Relaxed point defects in AlZnAsS (Pca21)

Each is one defect in a periodic cell, named by the atoms that it adds and removes. Nearby atoms may have rearranged, and its site needn't be the most stable one. Unless it was free, the lattice is the bulk crystal's, which may come from another functional.

One S vacancy (Al16As16S15Zn16, charge +2), relaxed in r2SCAN:
63
Lattice="-6.7687 -7.7774 6.4363 6.7687 -7.7774 6.4363 -6.7687 7.7774 6.4363" pbc="T T T"
S 0.564 -2.935 2.462
Al -0.487 -1.002 3.142
S -3.87 -2.98 5.635
As -0.567 -1.007 5.568
As -3.959 1.003 5.571
S -0.545 -4.816 5.684
Zn -6.129 -2.912 5.889
Al -6.258 -6.764 6.336
Al -2.862 -1.015 6.33
Al -6.247 1.04 6.337
Al 0.524 -6.74 6.376
Zn -2.762 -4.918 6.501
Zn 3.957 -4.868 6.51
Zn 0.589 -2.891 6.525
Zn -2.826 2.889 6.546
Zn -6.178 4.891 6.519
As -2.836 -8.786 8.803
As 3.983 -8.764 8.808
As 0.564 -6.767 8.791
As -6.163 -6.732 8.77
As -2.824 -0.981 8.765
As -6.162 1.082 8.768
S 0.549 -10.72 8.892
S -2.801 -4.842 8.894
S 3.897 -4.81 8.907
S 0.547 -2.948 8.908
S -2.854 2.963 8.912
Al -0.541 -8.774 9.556
Al -3.887 -6.757 9.615
Al 2.838 -6.773 9.579
Al -0.51 -1.003 9.575
Al -3.889 1.029 9.622
Zn -3.988 -10.671 9.749
Zn 2.823 -10.676 9.662
Zn -0.56 -4.88 9.741
Al -7.535 -0.571 9.724
Zn -7.36 2.965 9.742
Zn -7.63 -5.293 9.917
Zn -3.459 -2.907 9.939
As -0.609 -8.738 12.003
As -3.964 -6.756 12.028
As -7.349 -1.01 12.043
As -0.576 -1.01 12.002
As -10.73 1.001 12.017
As -3.96 1.005 12.029
S -0.582 -12.617 12.092
S -3.951 -10.737 12.135
S -0.55 -4.81 12.119
S -10.713 -2.964 12.148
S -7.347 -4.832 12.161
S -3.903 -2.963 12.185
Al -2.902 -8.798 12.779
Al -6.251 -6.778 12.821
Al -9.67 -1.023 12.822
Al -2.846 -0.989 12.833
Zn -6.159 -2.915 12.93
Zn -2.754 -4.915 12.983
As -2.874 -8.817 15.212
As -6.203 -6.758 15.234
S -2.818 -4.839 15.345
Al -3.926 -6.749 16.028
Zn -7.397 -4.883 16.123
Zn -4.021 -10.684 16.232

One S vacancy (Al16As16S15Zn16, charge -2), loosely relaxed in r2SCAN:
63
Lattice="-6.7687 -7.7774 6.4363 6.7687 -7.7774 6.4363 -6.7687 7.7774 6.4363" pbc="T T T"
S 0.525 -2.935 2.473
Al -0.51 -0.948 3.175
As -0.617 -0.998 5.608
As -3.977 1.001 5.567
S -0.56 -4.834 5.664
S -4.071 -2.947 5.773
Al 0.501 -6.828 6.267
Al -6.278 1.041 6.333
Al -6.257 -6.692 6.388
Al -2.935 -1.053 6.404
Zn -2.816 -4.853 6.491
Zn 3.965 -4.874 6.549
Zn 0.587 -2.892 6.491
Zn -2.786 2.886 6.482
Zn -6.176 4.915 6.502
Zn -6.45 -2.652 7.025
As -2.8 -8.821 8.706
As 0.609 -6.799 8.711
As -6.209 -6.674 8.816
As -6.224 0.964 8.761
S 0.542 -10.73 8.932
As 3.962 -8.769 8.859
S -2.761 -4.877 8.868
S 3.944 -4.809 8.886
S 0.517 -2.951 8.893
As -2.946 -1.157 8.851
S -2.843 2.913 8.9
Al -7.152 -1.341 9.194
Al -0.526 -8.777 9.547
Al -3.883 -6.784 9.516
Al 2.895 -6.701 9.563
Al -0.612 -1.047 9.591
Al -3.928 0.962 9.56
Zn -3.977 -10.69 9.687
Zn -0.564 -4.932 9.679
Zn -7.381 2.857 9.712
Zn 2.757 -10.645 9.821
Zn -4.263 -3.097 9.84
Zn -6.266 -4.413 9.906
As -7.309 -1.094 11.801
As -0.636 -8.713 11.939
As -4.009 -6.737 11.973
As -0.574 -0.957 12.03
As -10.728 1.002 12.007
As -3.95 1.015 11.995
S -3.955 -10.719 12.079
S -0.558 -4.789 12.099
S -10.724 -2.968 12.076
S -0.545 -12.512 12.184
S -7.313 -4.801 12.165
S -3.868 -2.919 12.285
Al -9.591 -1.048 12.701
Al -2.913 -8.752 12.76
Al -6.291 -6.735 12.824
Al -2.849 -0.982 12.872
Zn -2.795 -4.885 12.967
Zn -6.158 -2.881 12.98
As -2.819 -8.777 15.183
As -6.243 -6.798 15.261
S -2.869 -4.822 15.369
Al -3.915 -6.788 16.021
Zn -3.97 -10.702 16.075
Zn -7.367 -4.877 16.238

One S vacancy (Al16As16S15Zn16, charge -1, atomic moments summing to 0.5 μB), relaxed in r2SCAN:
63
Lattice="-6.7687 -7.7774 6.4363 6.7687 -7.7774 6.4363 -6.7687 7.7774 6.4363" pbc="T T T"
S 0.533 -2.931 2.472
Al -0.526 -0.947 3.168
As -0.616 -0.997 5.6
As -3.964 1.013 5.565
S -0.568 -4.83 5.674
S -4.052 -2.946 5.77
Al 0.503 -6.803 6.305
Al -6.26 1.045 6.348
Al -6.253 -6.714 6.382
Al -2.924 -1.034 6.398
Zn -2.817 -4.86 6.506
Zn 0.586 -2.891 6.492
Zn -2.76 2.9 6.469
Zn -6.175 4.912 6.506
Zn 3.975 -4.883 6.558
Zn -6.351 -2.742 6.889
As -2.787 -8.817 8.737
As 3.95 -8.777 8.83
As 0.592 -6.776 8.751
As -6.196 -6.662 8.814
As -2.931 -1.128 8.841
As -6.21 0.959 8.776
S 0.553 -10.741 8.939
S -2.825 -4.843 8.896
S 4.004 -4.806 8.904
S 0.525 -2.96 8.892
S -2.833 2.924 8.891
Al -7.174 -1.277 9.331
Al -3.883 -6.792 9.54
Al -0.504 -8.792 9.573
Al 2.904 -6.7 9.562
Al -0.592 -1.052 9.59
Al -3.912 0.983 9.569
Zn -3.974 -10.689 9.703
Zn -0.597 -4.904 9.704
Zn -6.533 -4.358 9.725
Zn -7.38 2.864 9.721
Zn 2.772 -10.657 9.808
Zn -4.277 -3.038 9.762
As -7.314 -1.07 11.871
As -0.614 -8.737 11.993
As -3.989 -6.761 11.988
As -0.587 -0.97 12.027
As -10.726 1.001 12.009
As -3.954 1.018 12.003
S -3.949 -10.736 12.096
S -7.283 -4.785 12.106
S -0.562 -4.797 12.116
S -10.719 -2.966 12.091
S -0.54 -12.533 12.177
S -3.922 -2.947 12.199
Al -9.604 -1.043 12.731
Al -2.909 -8.779 12.78
Al -6.28 -6.735 12.801
Al -2.876 -1.006 12.834
Zn -2.801 -4.887 12.958
Zn -6.17 -2.884 12.997
As -2.804 -8.812 15.201
As -6.229 -6.805 15.243
S -2.861 -4.828 15.362
Al -3.901 -6.796 16.02
Zn -3.973 -10.725 16.101
Zn -7.364 -4.889 16.216

One S vacancy (Al16As16S15Zn16, charge -3, atomic moments summing to 0.4 μB), loosely relaxed in r2SCAN:
63
Lattice="-6.7687 -7.7774 6.4363 6.7687 -7.7774 6.4363 -6.7687 7.7774 6.4363" pbc="T T T"
S 0.515 -2.929 2.47
Al -0.49 -0.888 3.158
As -0.587 -0.976 5.596
As -3.977 0.995 5.577
S -0.533 -4.828 5.656
S -3.994 -2.954 5.719
Al 0.496 -6.824 6.296
Al -6.26 -6.677 6.405
Al -2.903 -1.053 6.392
Al -6.277 0.991 6.364
Zn -2.787 -4.859 6.483
Zn 3.961 -4.891 6.542
Zn 0.593 -2.88 6.492
Zn -2.761 2.883 6.476
Zn -6.166 4.913 6.504
Zn -6.385 -2.693 7.037
As -2.84 -8.799 8.736
As 0.595 -6.812 8.736
As 3.978 -8.751 8.845
As -6.234 -6.546 8.836
As -2.892 -1.144 8.836
As -6.252 0.817 8.79
S 0.544 -10.727 8.938
S -2.732 -4.875 8.862
S 3.884 -4.824 8.873
S 0.513 -2.954 8.895
S -2.869 2.909 8.899
Al -7.204 -1.61 9.296
Al -3.911 -6.734 9.527
Al -3.946 0.934 9.548
Al -0.553 -8.781 9.552
Al 2.871 -6.715 9.572
Al -0.581 -1.028 9.591
Zn -3.997 -10.691 9.693
Zn -0.556 -4.938 9.709
Zn -7.343 2.791 9.694
Zn 2.795 -10.648 9.789
Zn -6.472 -4.099 9.764
Zn -4.275 -3.091 9.762
As -0.63 -8.746 11.935
As -7.327 -1.064 11.861
As -3.993 -6.737 11.98
As -0.561 -0.954 12.035
As -10.732 1.006 12.009
As -3.959 1.003 11.987
S -3.95 -10.722 12.084
S -0.536 -4.811 12.129
S -10.715 -2.964 12.085
S -0.565 -12.532 12.152
S -7.307 -4.794 12.167
S -3.866 -2.923 12.278
Al -9.594 -1.037 12.732
Al -2.898 -8.754 12.773
Al -6.277 -6.708 12.823
Al -2.847 -0.989 12.859
Zn -2.788 -4.879 12.964
Zn -6.166 -2.874 12.98
As -2.821 -8.782 15.192
As -6.226 -6.774 15.259
S -2.845 -4.836 15.364
Al -3.91 -6.792 16.02
Zn -3.978 -10.695 16.076
Zn -7.387 -4.879 16.225

One As vacancy (Al16As15S16Zn16, charge +3), relaxed in r2SCAN:
63
Lattice="-6.7687 -7.7774 6.4363 6.7687 -7.7774 6.4363 -6.7687 7.7774 6.4363" pbc="T T T"
Al -0.772 -1.461 3.322
As -3.912 -6.743 5.592
As -0.572 -1.014 5.632
As -3.968 1.014 5.59
S -0.563 -4.823 5.679
S -3.939 -2.94 5.676
Al 0.499 -6.763 6.364
Al -2.905 -1.004 6.386
Al -6.266 1.018 6.355
Zn 3.963 -4.9 6.484
Zn -2.777 -4.823 6.494
Zn -6.161 -2.876 6.475
Zn 0.612 -2.941 6.517
Zn -2.837 2.894 6.547
Zn -6.143 4.852 6.489
As -2.839 -8.828 8.766
As 3.935 -8.751 8.754
As 0.568 -6.78 8.792
As -2.818 -1.013 8.802
As -6.17 0.991 8.774
S 0.568 -10.734 8.894
S -2.819 -4.79 8.897
S 3.928 -4.842 8.884
S -6.19 -2.992 8.889
S 0.577 -2.977 8.887
S -2.846 2.967 8.908
S -6.189 4.777 8.894
Al -0.503 -8.81 9.577
Al 2.845 -6.759 9.626
Al -0.533 -1.084 9.568
Al -7.256 -1.007 9.573
Al -3.894 1.017 9.587
Zn 2.785 -10.682 9.728
Zn -0.538 -4.868 9.742
Zn -7.361 2.819 9.741
Zn -3.97 -10.693 9.802
Al -3.372 -6.762 9.769
Zn -3.974 -2.873 9.786
Zn -7.662 -4.368 9.95
As -0.589 -8.78 12.001
As -0.604 -1.067 12.018
As -7.351 -1.01 12
As -3.983 1.014 12.008
S -0.579 -12.565 12.093
S -3.942 -10.738 12.144
As -3.965 -6.755 12.061
S -0.554 -4.814 12.118
S -10.707 -2.962 12.114
S -3.94 -2.965 12.138
S -7.34 -4.804 12.175
Al -2.862 -8.818 12.82
Al -6.271 -6.743 12.806
Al -9.643 -1.031 12.762
Al -2.907 -1.005 12.757
Zn -2.759 -4.85 12.973
Zn -6.155 -2.852 12.968
As -2.783 -8.798 15.235
As -6.177 -6.79 15.29
S -2.812 -4.806 15.342
Al -3.827 -6.76 16.015
Zn -7.4 -4.828 16.108
Zn -3.993 -10.651 16.162
Al -6.278 -6.749 18.355

One As vacancy (Al16As15S16Zn16, charge -3), loosely relaxed in r2SCAN:
63
Lattice="-6.7687 -7.7774 6.4363 6.7687 -7.7774 6.4363 -6.7687 7.7774 6.4363" pbc="T T T"
Al -0.033 -0.695 2.834
As -0.554 -0.93 5.43
As -3.977 1.016 5.549
As -4.135 -6.776 5.731
S -0.588 -4.825 5.707
S -3.922 -2.943 5.68
Al -2.82 -0.994 6.309
Al 0.502 -6.762 6.374
Al -6.266 1.014 6.365
Zn 3.973 -4.877 6.533
Zn -6.192 -2.893 6.483
Zn 0.548 -2.806 6.467
Zn -2.727 2.885 6.469
Zn -6.193 4.871 6.525
Zn -2.843 -4.922 6.591
Al -6.479 -6.802 6.809
As -2.92 -8.703 8.841
As 4.154 -8.727 8.799
As 0.591 -6.771 8.806
As -2.799 -0.999 8.753
As -6.212 1.001 8.804
S 0.565 -10.654 8.917
S 4.003 -4.849 8.884
S 0.551 -2.953 8.88
S -6.193 -2.902 8.856
S -2.842 2.95 8.885
S -6.217 4.757 8.894
Zn -6.396 -5.432 8.962
S -2.875 -4.87 8.961
Al 2.935 -6.749 9.536
Al -0.594 -8.751 9.576
Al -7.294 -1.039 9.595
Al -0.522 -1.02 9.594
Al -3.9 1.011 9.567
Zn -3.995 -10.676 9.696
Zn 2.872 -10.568 9.72
Al -4.454 -6.837 9.684
Zn -0.65 -4.881 9.688
Zn -3.961 -2.91 9.684
Zn -7.386 2.895 9.747
As -0.611 -8.773 12.013
As -7.391 -0.998 12.033
As -0.592 -1.021 12
As -3.973 0.999 11.998
S -0.597 -12.574 12.079
S -3.956 -10.724 12.128
As -3.972 -6.786 12.096
S -7.302 -4.829 12.133
S -0.573 -4.834 12.12
S -10.712 -2.963 12.124
S -3.961 -2.951 12.133
Al -6.275 -6.736 12.848
Al -9.703 -0.995 12.849
Al -2.866 -1.029 12.819
Al -2.896 -8.789 12.856
Zn -6.226 -2.932 12.945
Zn -2.816 -4.89 12.977
As -2.841 -8.776 15.298
As -6.227 -6.756 15.274
S -2.875 -4.84 15.404
Zn -3.934 -10.765 16.141
Al -3.979 -6.767 16.151
Zn -7.37 -4.833 16.181

One As vacancy (Al16As15S16Zn16, charge +1), relaxed in r2SCAN:
63
Lattice="-6.7687 -7.7774 6.4363 6.7687 -7.7774 6.4363 -6.7687 7.7774 6.4363" pbc="T T T"
S 0.58 -2.942 2.434
Al -0.341 -0.883 2.995
As -0.54 -0.967 5.467
As -3.958 -6.798 5.63
As -3.965 1.003 5.583
S -0.562 -4.811 5.672
S -3.921 -2.95 5.67
Al 0.509 -6.753 6.346
Al -2.837 -1.014 6.324
Al -6.265 0.997 6.356
Zn -2.786 -4.878 6.499
Zn 4.004 -4.904 6.476
Zn -6.168 -2.909 6.475
Zn 0.592 -2.873 6.472
Zn -2.815 2.885 6.544
Zn -6.176 4.816 6.485
Al -6.192 -6.888 6.585
As -2.835 -8.832 8.769
As 4.055 -8.722 8.778
As 0.576 -6.77 8.778
As -2.784 -1.031 8.768
As -6.177 1.037 8.784
S 0.579 -10.707 8.943
S -2.945 -4.901 8.878
S 3.936 -4.83 8.89
S 0.515 -2.964 8.88
S -6.196 -2.95 8.9
S -2.781 2.933 8.93
Al -4.067 -6.867 9.467
Al -0.528 -8.775 9.59
Al 2.866 -6.771 9.599
Al -7.287 -0.975 9.569
Al -0.499 -1.004 9.6
Al -3.876 0.996 9.569
Zn -3.969 -10.726 9.725
Zn 2.869 -10.641 9.716
Zn -0.652 -4.917 9.704
Zn -3.938 -2.912 9.742
Zn -7.374 2.922 9.718
Zn -7.601 -4.436 9.925
As -4.017 -6.777 11.921
As -0.601 -8.802 12.015
As -7.34 -1.014 11.999
As -3.965 1.002 11.994
S -3.93 -10.758 12.116
S -0.581 -4.858 12.095
S -10.71 -2.985 12.087
S -3.933 -2.951 12.13
As -0.56 -1.034 12.052
S -7.323 -4.803 12.169
S -0.483 -12.698 12.269
Al -2.906 -8.794 12.77
Al -6.254 -6.776 12.815
Al -9.629 -1.061 12.782
Al -2.869 -1.006 12.795
Zn -2.817 -4.905 12.91
Zn -6.149 -2.859 12.991
As -2.82 -8.775 15.213
As -6.189 -6.762 15.239
S -2.837 -4.83 15.32
Al -3.914 -6.757 16.045
Zn -4.03 -10.651 16.134
Zn -7.311 -4.894 16.246

One As vacancy (Al16As15S16Zn16, charge -1), relaxed in r2SCAN:
63
Lattice="-6.7687 -7.7774 6.4363 6.7687 -7.7774 6.4363 -6.7687 7.7774 6.4363" pbc="T T T"
As -2.524 -0.893 2.41
S 0.585 -2.98 2.496
Al -0.053 -0.807 3.197
As -0.557 -0.967 5.61
As -3.971 1.015 5.575
As -4.063 -6.759 5.692
S -0.584 -4.817 5.73
S -3.908 -2.941 5.684
Al 0.5 -6.766 6.367
Al -2.852 -1.001 6.373
Al -6.264 1.051 6.375
Al -6.406 -6.527 6.512
Zn 3.933 -4.85 6.461
Zn -6.157 -2.804 6.467
Zn -2.71 2.882 6.457
Zn -6.168 4.905 6.546
Zn -2.828 -4.905 6.595
Zn 0.562 -2.865 6.565
Zn -7.134 -5.291 8.579
As -2.808 -8.849 8.805
As 0.603 -6.754 8.8
S 3.984 -4.827 8.85
S -6.219 -3.007 8.848
As -2.786 -1.068 8.82
As -6.201 0.979 8.81
S 0.653 -10.64 8.898
S -2.829 2.891 8.866
S -3.051 -5.031 8.966
S 0.504 -2.978 8.965
Al -0.509 -8.763 9.583
Al -4.337 -7.122 9.643
Al 2.934 -6.75 9.574
Al -7.303 -1.076 9.576
Al -3.892 0.961 9.583
Zn -3.951 -10.762 9.702
Zn 2.953 -10.564 9.722
Zn -0.735 -4.95 9.725
Zn -3.981 -2.982 9.716
Al -0.499 -0.991 9.664
Zn -7.356 2.888 9.763
S -0.626 -12.43 11.967
As -0.617 -8.721 12.012
As -4.006 -6.765 12.044
As -7.381 -1.005 12.01
As -3.969 0.993 12.013
S -3.982 -10.71 12.122
S -7.285 -4.835 12.112
S -0.577 -4.79 12.134
S -10.715 -2.973 12.116
As -0.535 -0.917 12.112
S -3.926 -2.919 12.151
Al -2.912 -8.776 12.824
Al -9.681 -1.025 12.818
Al -6.276 -6.719 12.881
Zn -6.207 -2.925 12.93
Al -2.834 -0.993 12.86
Zn -2.815 -4.873 12.955
As -2.844 -8.768 15.264
As -6.196 -6.75 15.293
S -2.828 -4.825 15.377
Al -3.932 -6.741 16.116
Zn -7.344 -4.79 16.068
Zn -3.973 -10.703 16.161

One As vacancy (Al16As15S16Zn16, charge -2, atomic moments summing to 0.4 μB), loosely relaxed in r2SCAN:
63
Lattice="-6.7687 -7.7774 6.4363 6.7687 -7.7774 6.4363 -6.7687 7.7774 6.4363" pbc="T T T"
Al -0.1 -0.836 3.156
As -0.571 -0.983 5.597
As -3.977 1.017 5.571
As -4.057 -6.745 5.66
S -0.585 -4.828 5.711
S -3.93 -2.938 5.684
Al 0.502 -6.767 6.369
Al -2.861 -1.002 6.365
Al -6.273 1.041 6.366
Al -6.411 -6.58 6.49
Zn 3.966 -4.866 6.529
Zn 0.564 -2.874 6.545
Zn -6.183 -2.826 6.489
Zn -2.718 2.884 6.468
Zn -6.177 4.893 6.54
Zn -2.83 -4.895 6.607
As -2.931 -8.721 8.818
As 4.194 -8.706 8.83
As 0.606 -6.754 8.8
Zn -6.626 -5.554 8.771
As -2.787 -1.021 8.804
As -6.203 0.977 8.806
S 0.584 -10.621 8.903
S 4.082 -4.872 8.886
S -6.203 -2.994 8.853
S 0.554 -2.971 8.941
S -2.843 2.934 8.874
S -6.204 4.761 8.923
S -2.949 -4.924 8.963
Al -0.592 -8.726 9.569
Al 2.946 -6.744 9.563
Al -7.285 -1.084 9.577
Al -0.496 -1.009 9.633
Al -3.894 0.996 9.586
Zn -3.965 -10.702 9.707
Zn 2.898 -10.564 9.722
Al -4.544 -6.947 9.663
Zn -0.695 -4.906 9.696
Zn -3.975 -2.938 9.689
Zn -7.382 2.876 9.747
S -0.626 -12.458 11.983
As -0.624 -8.736 12.003
As -7.391 -1.003 12.018
As -3.964 1.005 12.018
S -3.967 -10.723 12.135
As -4.012 -6.774 12.057
S -7.291 -4.836 12.133
S -0.58 -4.8 12.126
S -10.71 -2.969 12.121
S -3.944 -2.922 12.14
As -0.551 -0.955 12.065
Al -2.913 -8.777 12.827
Al -9.699 -1.003 12.826
Al -2.843 -1.004 12.843
Al -6.282 -6.732 12.88
Zn -2.831 -4.874 12.941
Zn -6.218 -2.925 12.935
As -2.829 -8.784 15.265
As -6.208 -6.75 15.293
S -2.857 -4.826 15.367
Zn -3.902 -10.767 16.149
Al -3.935 -6.756 16.097
Zn -7.361 -4.795 16.091

One As vacancy (Al16As15S16Zn16, charge -4, atomic moments summing to 0.4 μB), loosely relaxed in r2SCAN:
63
Lattice="-6.7687 -7.7774 6.4363 6.7687 -7.7774 6.4363 -6.7687 7.7774 6.4363" pbc="T T T"
S 0.538 -2.974 2.465
Al -0.086 -0.525 2.861
As -0.561 -0.947 5.442
As -3.968 1.02 5.557
As -4.087 -6.779 5.677
S -0.574 -4.825 5.692
S -3.925 -2.942 5.683
Al -2.816 -0.999 6.321
Al 0.51 -6.761 6.363
Al -6.263 1.013 6.353
Zn 4.002 -4.863 6.526
Zn -6.2 -2.921 6.515
Zn 0.554 -2.809 6.47
Zn -2.726 2.894 6.49
Zn -6.203 4.894 6.541
Zn -2.834 -4.924 6.579
Al -6.33 -6.851 6.981
As -2.868 -8.722 8.828
As 4.13 -8.729 8.8
As 0.586 -6.772 8.797
As -2.803 -0.992 8.764
As -6.208 1.002 8.791
S 0.579 -10.689 8.933
S -2.882 -4.862 8.94
S 3.933 -4.819 8.878
S -6.208 -2.93 8.877
S 0.534 -2.945 8.885
S -2.836 2.945 8.905
Zn -6.713 -5.594 9.207
Al -4.54 -6.861 9.497
Al 2.924 -6.747 9.535
Al -0.568 -8.773 9.576
Al -7.277 -1.051 9.577
Al -0.523 -1.01 9.609
Al -3.904 1.014 9.579
Zn -4.011 -10.656 9.675
Zn 2.868 -10.574 9.72
Zn -0.665 -4.885 9.686
Zn -3.98 -2.914 9.666
Zn -7.36 2.922 9.719
As -0.596 -8.786 12.016
As -3.986 -6.781 11.978
As -7.371 -1.003 12.02
As -0.559 -0.983 12.013
As -3.957 1.006 12.01
S -0.553 -12.618 12.137
S -3.949 -10.716 12.113
S -0.564 -4.831 12.113
S -10.711 -2.957 12.125
S -3.947 -2.947 12.122
S -7.3 -4.81 12.168
Al -2.904 -8.76 12.815
Al -6.263 -6.742 12.816
Al -9.677 -0.993 12.842
Al -2.837 -1.027 12.816
Zn -2.83 -4.922 12.94
Zn -6.204 -2.92 12.964
As -2.827 -8.777 15.261
As -6.207 -6.762 15.255
S -2.857 -4.829 15.371
Zn -3.968 -10.73 16.145
Al -3.941 -6.765 16.116
Zn -7.351 -4.866 16.232

One Zn vacancy (Al16As16S16Zn15, charge -2), relaxed in r2SCAN:
63
Lattice="-6.7687 -7.7774 6.4363 6.7687 -7.7774 6.4363 -6.7687 7.7774 6.4363" pbc="T T T"
S 0.547 -2.951 2.464
Al -0.513 -0.996 3.142
As -0.578 -0.986 5.571
As -3.972 1.002 5.576
S -0.54 -4.824 5.685
S -3.912 -2.944 5.664
Al -6.297 -6.705 6.334
Al -2.892 -1.061 6.336
Al -6.304 0.932 6.327
Al 0.503 -6.768 6.376
Zn 4.034 -4.897 6.469
Zn -2.819 -4.812 6.469
Zn 0.603 -2.875 6.489
Zn -2.794 2.877 6.507
Zn -6.177 4.873 6.501
As -2.802 -8.776 8.803
As 3.961 -8.78 8.785
As -6.2 -6.757 8.78
As 0.574 -6.776 8.803
As -2.804 -1.009 8.785
As -6.205 0.996 8.782
S 0.546 -10.73 8.91
S -2.835 -4.81 8.898
S 3.937 -4.821 8.897
S -6.228 -2.958 8.949
S 0.551 -2.951 8.894
S -2.84 2.957 8.9
Al 2.874 -6.751 9.586
Al -3.906 -6.748 9.569
Al -7.26 -1.064 9.583
Al -0.517 -1.009 9.578
Al -3.912 1.011 9.567
Zn -3.977 -10.661 9.74
Al -0.518 -8.788 9.684
Zn -0.604 -4.887 9.722
Zn -7.329 -4.827 9.728
Zn -4.054 -2.876 9.71
Zn -7.366 2.876 9.724
Zn 2.79 -10.654 9.789
As -3.954 -6.77 12.003
As -7.363 -0.998 12.019
As -0.575 -1.011 12.012
As -10.739 1.017 12.02
As -3.979 1.007 12.003
S -0.567 -12.6 12.107
S -3.931 -10.722 12.124
As -0.484 -8.937 12.076
S -7.321 -4.821 12.144
S -0.55 -4.831 12.119
S -10.702 -2.952 12.116
S -3.946 -2.949 12.13
Al -2.772 -8.78 12.761
Al -6.243 -6.756 12.799
Al -9.646 -1 12.811
Al -2.876 -1.012 12.793
Zn -2.792 -4.878 12.937
Zn -6.189 -2.876 12.979
As -2.795 -8.767 15.216
As -6.187 -6.765 15.225
S -2.837 -4.817 15.331
Al -3.892 -6.763 16.026
Zn -3.963 -10.657 16.138
Zn -7.365 -4.899 16.228

One Zn vacancy (Al16As16S16Zn15, charge -1, atomic moments summing to 0.5 μB), relaxed in r2SCAN:
63
Lattice="-6.7687 -7.7774 6.4363 6.7687 -7.7774 6.4363 -6.7687 7.7774 6.4363" pbc="T T T"
S 0.552 -2.957 2.465
Al -0.504 -0.999 3.139
As -0.558 -0.998 5.57
As -3.937 0.996 5.572
S -0.568 -4.823 5.688
S -3.962 -2.91 5.677
Al -6.297 -6.677 6.34
Al -2.867 -1.063 6.345
Al 0.502 -6.756 6.368
Al -6.215 1.025 6.39
Zn 4.039 -4.933 6.482
Zn -2.854 -4.795 6.47
Zn 0.585 -2.903 6.502
Zn -2.779 2.883 6.515
Zn -6.175 4.896 6.506
As -2.813 -8.791 8.797
As 3.969 -8.785 8.781
As -6.192 -6.753 8.784
As 0.585 -6.766 8.801
As -2.798 -1.021 8.786
As -6.196 0.991 8.812
S -2.834 -4.812 8.897
S 3.948 -4.827 8.9
S 0.551 -2.96 8.901
S -6.229 -2.941 8.906
S -2.834 2.949 8.901
Al -0.487 -8.831 9.504
Al 2.891 -6.758 9.578
Al -3.896 -6.749 9.564
Al -7.255 -1.072 9.602
Al -0.513 -1.014 9.584
Al -3.891 0.999 9.575
Zn -3.98 -10.683 9.733
Zn -0.612 -4.884 9.725
Zn -7.315 -4.816 9.719
Zn -4.056 -2.88 9.702
Zn -7.364 2.886 9.733
Zn 2.83 -10.654 9.803
As -0.658 -8.69 11.937
As -3.922 -6.789 12.007
As -7.362 -1.001 12.035
As -0.57 -0.99 12.014
As -10.746 1.025 12.023
As -3.98 0.991 12.006
S -0.57 -12.552 12.109
S -3.949 -10.769 12.125
S -7.308 -4.828 12.134
S -0.542 -4.826 12.127
S -10.704 -2.961 12.125
S -3.936 -2.964 12.124
Al -2.911 -8.85 12.848
Al -6.238 -6.765 12.803
Al -9.659 -1.003 12.8
Al -2.87 -1.024 12.79
Zn -2.787 -4.879 12.955
Zn -6.173 -2.892 12.957
As -6.184 -6.77 15.227
As -2.804 -8.788 15.262
S -2.828 -4.821 15.339
S -6.191 -2.986 15.337
Al -3.898 -6.757 16.034
Zn -3.977 -10.691 16.16
Zn -7.374 -4.918 16.234

One Al vacancy (Al15As16S16Zn16, charge -3), loosely relaxed in r2SCAN:
63
Lattice="-6.7687 -7.7774 6.4363 6.7687 -7.7774 6.4363 -6.7687 7.7774 6.4363" pbc="T T T"
S 0.546 -2.95 2.469
Al -0.451 -0.915 3.117
As -4.172 -6.799 5.641
As -0.586 -1.001 5.566
As -3.96 1.005 5.559
S -0.531 -4.823 5.682
S -3.936 -2.961 5.689
Al 0.53 -6.774 6.343
Al -2.874 -1.031 6.359
Al -6.253 1.023 6.358
Zn -2.821 -5.025 6.452
Zn 4.059 -4.876 6.456
Zn -6.235 -2.946 6.46
Zn 0.586 -2.876 6.519
Zn -2.794 2.908 6.5
Zn -6.243 4.964 6.457
As -6.175 -6.785 8.557
As -2.806 -8.772 8.779
As 3.985 -8.792 8.78
As 0.581 -6.774 8.781
As -2.8 -1.011 8.789
As -6.192 1.006 8.792
S 0.559 -10.726 8.899
S -2.835 -4.841 8.906
S 3.942 -4.832 8.896
S -6.221 -2.96 8.897
S 0.548 -2.957 8.908
S -2.835 2.942 8.892
Al -0.525 -8.795 9.573
Al -4.011 -6.772 9.567
Al 2.888 -6.771 9.553
Al -7.282 -1.036 9.574
Al -3.894 1.008 9.59
Zn -3.979 -10.664 9.7
Zn 2.807 -10.654 9.739
Zn -7.28 -5.027 9.705
Zn -0.611 -4.888 9.717
Zn -3.98 -2.907 9.709
Al -0.521 -1.017 9.696
Zn -7.362 2.913 9.723
As -0.575 -8.76 12.005
As -3.973 -6.78 12.013
As -7.349 -1.016 12.005
As -3.947 0.992 12.016
S -0.579 -12.548 12.116
S -3.958 -10.72 12.109
S -7.319 -4.831 12.138
S -0.554 -4.833 12.116
S -10.7 -2.953 12.121
S -3.946 -2.972 12.116
As -0.492 -0.851 12.074
Al -2.874 -8.794 12.794
Al -6.258 -6.772 12.836
Al -2.763 -1.046 12.752
Al -9.678 -0.925 12.755
Zn -2.799 -4.899 12.947
Zn -6.173 -2.898 12.948
As -2.81 -8.788 15.224
As -6.189 -6.777 15.245
S -2.835 -4.832 15.344
Al -3.896 -6.777 16.138
Zn -3.966 -10.692 16.17
Zn -7.35 -4.897 16.271
